Relaxed crystal structures

ErCd4 (Imma), relaxed in r2SCAN:
{"group": "Imma", "cell": {"a": 4.829, "b": 6.498, "c": 14.497}, "sites": [["Er", "4e", 0, 0.25, 0.3973], ["Cd", "4a", 0, 0, 0], ["Cd", "4e", 0, 0.25, 0.6153], ["Cd", "8h", 0, 0.0088, 0.1982]]}

Ta7W5 (Cmmm), relaxed in r2SCAN:
{"group": "Cmmm", "cell": {"a": 6.484, "b": 19.556, "c": 3.215}, "sites": [["Ta", "2a", 0, 0, 0], ["Ta", "4i", 0, 0.1692, 0], ["Ta", "8q", 0.2417, 0.4162, 0.5], ["W", "2b", 0.5, 0, 0], ["W", "4f", 0.25, 0.25, 0.5], ["W", "4i", 0, 0.3299, 0]]}

Ta7W5 (P4/mmm), relaxed in r2SCAN:
{"group": "P4/mmm", "cell": {"a": 3.238, "c": 19.417}, "sites": [["Ta", "1a", 0, 0, 0], ["W", "2h", 0.5, 0.5, 0.0834], ["Ta", "2g", 0, 0, 0.1638], ["Ta", "2h", 0.5, 0.5, 0.2535], ["W", "2g", 0, 0, 0.3342], ["Ta", "2h", 0.5, 0.5, 0.4174], ["W", "1b", 0, 0, 0.5]]}

Co4Pd3 (I4/mmm), relaxed in r2SCAN:
{"group": "I4/mmm", "cell": {"a": 2.642, "c": 25.45}, "sites": [["Co", "4e", 0, 0, 0.1358], ["Co", "4e", 0, 0, 0.4262], ["Pd", "2a", 0, 0, 0], ["Pd", "4e", 0, 0, 0.2918]]}
